Relaxed structures from a DFT study of the etch step *Pt + *F → PtF(g) (the Pt is an adatom, and takes F from the terrace) on Pt(111) with 0.9 F per nm² on its terrace

They can include metastable forms and reference structures, such as a clean host or a free molecule. Learned potentials proposed many of the starting structures, and made any amorphous part.

A slab (1 F and 65 Pt atoms), relaxed in r2SCAN+rVV10 with the first 32 atoms held:
66
Lattice="11.1024 0 0 -5.5512 9.615 0 0 0 22.5" pbc="T T F"
Pt 0 1.603 6
Pt 2.776 1.603 6
Pt 5.551 1.603 6
Pt 8.327 1.603 6
Pt -1.388 4.006 6
Pt 1.388 4.006 6
Pt 4.163 4.006 6
Pt 6.939 4.006 6
Pt -2.776 6.41 6
Pt 0 6.41 6
Pt 2.776 6.41 6
Pt 5.551 6.41 6
Pt -4.163 8.814 6
Pt -1.388 8.814 6
Pt 1.388 8.814 6
Pt 4.163 8.814 6
Pt 1.388 0.801 8.266
Pt 4.163 0.801 8.266
Pt 6.939 0.801 8.266
Pt 9.715 0.801 8.266
Pt 0 3.205 8.266
Pt 2.776 3.205 8.266
Pt 5.551 3.205 8.266
Pt 8.327 3.205 8.266
Pt -1.388 5.609 8.266
Pt 1.388 5.609 8.266
Pt 4.163 5.609 8.266
Pt 6.939 5.609 8.266
Pt -2.776 8.012 8.266
Pt 0 8.012 8.266
Pt 2.776 8.012 8.266
Pt 5.551 8.012 8.266
Pt 5.548 0.001 10.51
Pt 8.329 0 10.51
Pt -1.387 2.402 10.508
Pt 1.387 2.428 10.533
Pt 4.161 2.402 10.508
Pt 6.938 2.405 10.507
Pt -2.778 4.811 10.509
Pt 0.001 4.808 10.518
Pt 2.774 4.808 10.518
Pt 5.552 4.811 10.509
Pt -4.164 7.217 10.5
Pt -1.367 7.199 10.534
Pt 1.387 7.21 10.52
Pt 4.141 7.199 10.534
Pt -5.548 9.613 10.5
Pt -2.781 9.613 10.499
Pt -0.014 1.579 12.796
Pt 2.788 1.579 12.796
Pt 5.557 1.608 12.796
Pt 8.319 1.608 12.796
Pt 1.387 3.931 12.816
Pt -1.406 3.998 12.783
Pt 4.179 3.998 12.784
Pt 6.938 3.999 12.798
Pt -2.808 6.413 12.796
Pt -0.072 6.45 12.816
Pt 2.844 6.449 12.817
Pt 5.58 6.413 12.796
Pt -4.165 8.817 12.801
Pt -1.405 8.84 12.794
Pt 1.388 8.834 12.786
Pt 4.179 8.84 12.794
Pt 1.385 5.612 14.715
F 1.387 5.627 16.603

A slab (1 F and 65 Pt atoms), relaxed in r2SCAN+rVV10 with the first 32 atoms held:
66
Lattice="11.1024 0 0 -5.5512 9.615 0 0 0 22.5" pbc="T T F"
Pt 0 1.603 6
Pt 2.776 1.603 6
Pt 5.551 1.603 6
Pt 8.327 1.603 6
Pt -1.388 4.006 6
Pt 1.388 4.006 6
Pt 4.163 4.006 6
Pt 6.939 4.006 6
Pt -2.776 6.41 6
Pt 0 6.41 6
Pt 2.776 6.41 6
Pt 5.551 6.41 6
Pt -4.163 8.814 6
Pt -1.388 8.814 6
Pt 1.388 8.814 6
Pt 4.163 8.814 6
Pt 1.388 0.801 8.266
Pt 4.163 0.801 8.266
Pt 6.939 0.801 8.266
Pt 9.715 0.801 8.266
Pt 0 3.205 8.266
Pt 2.776 3.205 8.266
Pt 5.551 3.205 8.266
Pt 8.327 3.205 8.266
Pt -1.388 5.609 8.266
Pt 1.388 5.609 8.266
Pt 4.163 5.609 8.266
Pt 6.939 5.609 8.266
Pt -2.776 8.012 8.266
Pt 0 8.012 8.266
Pt 2.776 8.012 8.266
Pt 5.551 8.012 8.266
Pt 2.772 0 10.503
Pt 5.546 0.007 10.535
Pt 8.329 0.002 10.509
Pt 1.379 2.409 10.512
Pt 4.18 2.398 10.541
Pt 6.936 2.393 10.538
Pt 9.709 2.402 10.504
Pt -2.771 4.811 10.496
Pt 0.001 4.796 10.52
Pt 2.771 4.807 10.513
Pt 5.554 4.801 10.513
Pt -4.163 7.21 10.503
Pt -1.384 7.208 10.497
Pt 1.394 7.213 10.514
Pt 4.155 7.213 10.519
Pt -5.548 9.611 10.504
Pt -0.015 1.575 12.798
Pt 2.747 1.581 12.772
Pt 8.348 1.601 12.791
Pt -1.413 4.004 12.798
Pt 1.321 3.973 12.8
Pt 4.216 3.989 12.76
Pt 6.977 4.028 12.78
Pt -2.776 6.413 12.799
Pt -0.017 6.409 12.786
Pt 5.568 6.423 12.786
Pt 2.775 6.472 12.807
Pt -4.165 8.806 12.8
Pt -1.409 8.784 12.783
Pt 1.384 8.812 12.784
Pt 4.178 8.831 12.798
Pt 5.557 1.572 12.867
Pt 2.798 4.774 14.731
F 5.541 1.595 14.82

A slab (1 F and 65 Pt atoms), relaxed in r2SCAN+rVV10 with the first 32 atoms held:
66
Lattice="11.1024 0 0 -5.5512 9.615 0 0 0 22.5" pbc="T T F"
Pt 0 1.603 6
Pt 2.776 1.603 6
Pt 5.551 1.603 6
Pt 8.327 1.603 6
Pt -1.388 4.006 6
Pt 1.388 4.006 6
Pt 4.163 4.006 6
Pt 6.939 4.006 6
Pt -2.776 6.41 6
Pt 0 6.41 6
Pt 2.776 6.41 6
Pt 5.551 6.41 6
Pt -4.163 8.814 6
Pt -1.388 8.814 6
Pt 1.388 8.814 6
Pt 4.163 8.814 6
Pt 1.388 0.801 8.266
Pt 4.163 0.801 8.266
Pt 6.939 0.801 8.266
Pt 9.715 0.801 8.266
Pt 0 3.205 8.266
Pt 2.776 3.205 8.266
Pt 5.551 3.205 8.266
Pt 8.327 3.205 8.266
Pt -1.388 5.609 8.266
Pt 1.388 5.609 8.266
Pt 4.163 5.609 8.266
Pt 6.939 5.609 8.266
Pt -2.776 8.012 8.266
Pt 0 8.012 8.266
Pt 2.776 8.012 8.266
Pt 5.551 8.012 8.266
Pt 8.333 0.001 10.5
Pt -1.383 2.4 10.508
Pt 1.389 2.422 10.526
Pt 4.164 2.402 10.507
Pt 6.944 2.401 10.498
Pt -2.771 4.805 10.502
Pt 0.003 4.805 10.515
Pt 2.771 4.809 10.524
Pt 5.553 4.806 10.507
Pt -4.162 7.211 10.497
Pt 1.392 7.205 10.52
Pt 4.15 7.2 10.531
Pt -5.543 9.614 10.492
Pt -2.765 9.602 10.529
Pt -0.007 9.608 10.534
Pt -1.37 7.212 10.557
Pt -0.015 1.563 12.798
Pt 2.787 1.577 12.784
Pt 5.577 1.625 12.782
Pt 8.326 1.606 12.797
Pt 1.388 3.883 12.807
Pt -1.391 3.989 12.787
Pt 4.168 4.004 12.784
Pt 6.942 3.989 12.798
Pt -2.823 6.38 12.788
Pt -0.093 6.445 12.772
Pt 5.594 6.402 12.797
Pt 2.892 6.468 12.806
Pt -4.18 8.804 12.793
Pt 1.422 8.82 12.771
Pt 4.192 8.844 12.797
Pt -1.402 8.84 12.871
Pt 1.382 5.619 14.665
F -1.357 8.855 14.824

A molecule (1 F and 1 Pt atoms, net moment 1 μB), relaxed in r2SCAN+rVV10:
2
pbc="F F F"
Pt 0 0.01 -0.925
F 0 -0.01 0.925

A slab (1 F and 65 Pt atoms), relaxed in r2SCAN+rVV10 with the first 32 atoms held:
66
Lattice="11.1024 0 0 -5.5512 9.615 0 0 0 22.5" pbc="T T F"
Pt 0 1.603 6
Pt 2.776 1.603 6
Pt 5.551 1.603 6
Pt 8.327 1.603 6
Pt -1.388 4.006 6
Pt 1.388 4.006 6
Pt 4.163 4.006 6
Pt 6.939 4.006 6
Pt -2.776 6.41 6
Pt 0 6.41 6
Pt 2.776 6.41 6
Pt 5.551 6.41 6
Pt -4.163 8.814 6
Pt -1.388 8.814 6
Pt 1.388 8.814 6
Pt 4.163 8.814 6
Pt 1.388 0.801 8.266
Pt 4.163 0.801 8.266
Pt 6.939 0.801 8.266
Pt 9.715 0.801 8.266
Pt 0 3.205 8.266
Pt 2.776 3.205 8.266
Pt 5.551 3.205 8.266
Pt 8.327 3.205 8.266
Pt -1.388 5.609 8.266
Pt 1.388 5.609 8.266
Pt 4.163 5.609 8.266
Pt 6.939 5.609 8.266
Pt -2.776 8.012 8.266
Pt 0 8.012 8.266
Pt 2.776 8.012 8.266
Pt 5.551 8.012 8.266
Pt 5.547 0 10.509
Pt 8.329 -0.001 10.509
Pt 1.387 2.428 10.533
Pt 4.161 2.401 10.509
Pt 6.937 2.403 10.507
Pt 9.715 2.401 10.508
Pt 0 4.808 10.52
Pt 2.773 4.807 10.517
Pt 5.552 4.81 10.509
Pt 8.324 4.809 10.508
Pt -4.163 7.216 10.5
Pt -1.367 7.198 10.533
Pt 1.386 7.209 10.518
Pt 4.142 7.199 10.534
Pt -5.548 9.612 10.5
Pt -2.781 9.612 10.5
Pt -0.016 1.576 12.793
Pt 2.786 1.577 12.795
Pt 5.554 1.605 12.797
Pt 8.316 1.605 12.797
Pt 1.384 3.93 12.819
Pt -1.407 3.995 12.784
Pt 4.177 3.996 12.783
Pt 6.936 3.997 12.797
Pt -2.804 6.41 12.794
Pt -0.065 6.444 12.82
Pt 5.583 6.411 12.797
Pt 2.849 6.453 12.808
Pt -4.164 8.813 12.801
Pt -1.405 8.836 12.795
Pt 1.385 8.832 12.783
Pt 4.179 8.84 12.797
Pt 1.413 5.618 14.715
F 1.532 5.669 16.598

A slab (1 F and 65 Pt atoms), relaxed in r2SCAN+rVV10 with the first 32 atoms held:
66
Lattice="11.1024 0 0 -5.5512 9.615 0 0 0 22.5" pbc="T T F"
Pt 0 1.603 6
Pt 2.776 1.603 6
Pt 5.551 1.603 6
Pt 8.327 1.603 6
Pt -1.388 4.006 6
Pt 1.388 4.006 6
Pt 4.163 4.006 6
Pt 6.939 4.006 6
Pt -2.776 6.41 6
Pt 0 6.41 6
Pt 2.776 6.41 6
Pt 5.551 6.41 6
Pt -4.163 8.814 6
Pt -1.388 8.814 6
Pt 1.388 8.814 6
Pt 4.163 8.814 6
Pt 1.388 0.801 8.266
Pt 4.163 0.801 8.266
Pt 6.939 0.801 8.266
Pt 9.715 0.801 8.266
Pt 0 3.205 8.266
Pt 2.776 3.205 8.266
Pt 5.551 3.205 8.266
Pt 8.327 3.205 8.266
Pt -1.388 5.609 8.266
Pt 1.388 5.609 8.266
Pt 4.163 5.609 8.266
Pt 6.939 5.609 8.266
Pt -2.776 8.012 8.266
Pt 0 8.012 8.266
Pt 2.776 8.012 8.266
Pt 5.551 8.012 8.266
Pt 2.775 -0.001 10.502
Pt 8.327 0.004 10.509
Pt 1.382 2.409 10.52
Pt 4.169 2.409 10.52
Pt 6.943 2.402 10.51
Pt 9.712 2.402 10.511
Pt -2.776 4.813 10.504
Pt 0 4.801 10.52
Pt 2.775 4.807 10.506
Pt 5.55 4.801 10.52
Pt -1.388 7.212 10.503
Pt 1.395 7.213 10.521
Pt 4.155 7.213 10.521
Pt 6.937 7.212 10.503
Pt -5.547 9.613 10.504
Pt -0.004 9.613 10.504
Pt -0.011 1.586 12.797
Pt 2.776 1.582 12.783
Pt 5.564 1.586 12.795
Pt 8.328 1.604 12.799
Pt -1.41 4.007 12.796
Pt 1.343 3.982 12.81
Pt 4.205 3.982 12.81
Pt 6.96 4.006 12.796
Pt -2.777 6.414 12.791
Pt -0.02 6.422 12.785
Pt 5.568 6.421 12.785
Pt 2.774 6.452 12.819
Pt -4.162 8.814 12.792
Pt -1.389 8.815 12.791
Pt 1.38 8.832 12.793
Pt 4.173 8.832 12.794
Pt 2.773 4.789 14.757
F 2.775 4.704 16.64

A slab (1 F and 65 Pt atoms), relaxed in r2SCAN+rVV10 with the first 32 atoms held:
66
Lattice="11.1024 0 0 -5.5512 9.615 0 0 0 22.5" pbc="T T F"
Pt 0 1.603 6
Pt 2.776 1.603 6
Pt 5.551 1.603 6
Pt 8.327 1.603 6
Pt -1.388 4.006 6
Pt 1.388 4.006 6
Pt 4.163 4.006 6
Pt 6.939 4.006 6
Pt -2.776 6.41 6
Pt 0 6.41 6
Pt 2.776 6.41 6
Pt 5.551 6.41 6
Pt -4.163 8.814 6
Pt -1.388 8.814 6
Pt 1.388 8.814 6
Pt 4.163 8.814 6
Pt 1.388 0.801 8.266
Pt 4.163 0.801 8.266
Pt 6.939 0.801 8.266
Pt 9.715 0.801 8.266
Pt 0 3.205 8.266
Pt 2.776 3.205 8.266
Pt 5.551 3.205 8.266
Pt 8.327 3.205 8.266
Pt -1.388 5.609 8.266
Pt 1.388 5.609 8.266
Pt 4.163 5.609 8.266
Pt 6.939 5.609 8.266
Pt -2.776 8.012 8.266
Pt 0 8.012 8.266
Pt 2.776 8.012 8.266
Pt 5.551 8.012 8.266
Pt 8.326 0.006 10.511
Pt 1.381 2.408 10.52
Pt 4.168 2.408 10.52
Pt 6.941 2.403 10.511
Pt 9.71 2.402 10.511
Pt -2.776 4.812 10.504
Pt 0 4.8 10.521
Pt 2.774 4.808 10.507
Pt 5.549 4.801 10.52
Pt -4.164 7.211 10.502
Pt -1.387 7.211 10.502
Pt 1.395 7.216 10.521
Pt 4.155 7.215 10.52
Pt -5.549 9.613 10.505
Pt -2.776 9.614 10.501
Pt -0.004 9.613 10.505
Pt -0.014 1.587 12.795
Pt 2.773 1.578 12.781
Pt 5.559 1.587 12.797
Pt 8.324 1.605 12.802
Pt -1.412 4.006 12.797
Pt 1.345 3.985 12.812
Pt 4.204 3.983 12.808
Pt 6.958 4.008 12.796
Pt -2.777 6.414 12.793
Pt -0.022 6.423 12.784
Pt 5.569 6.424 12.782
Pt 2.772 6.458 12.811
Pt -4.165 8.813 12.792
Pt -1.391 8.813 12.793
Pt 1.377 8.836 12.797
Pt 4.169 8.835 12.796
Pt 2.78 4.807 14.755
F 2.788 4.815 16.641
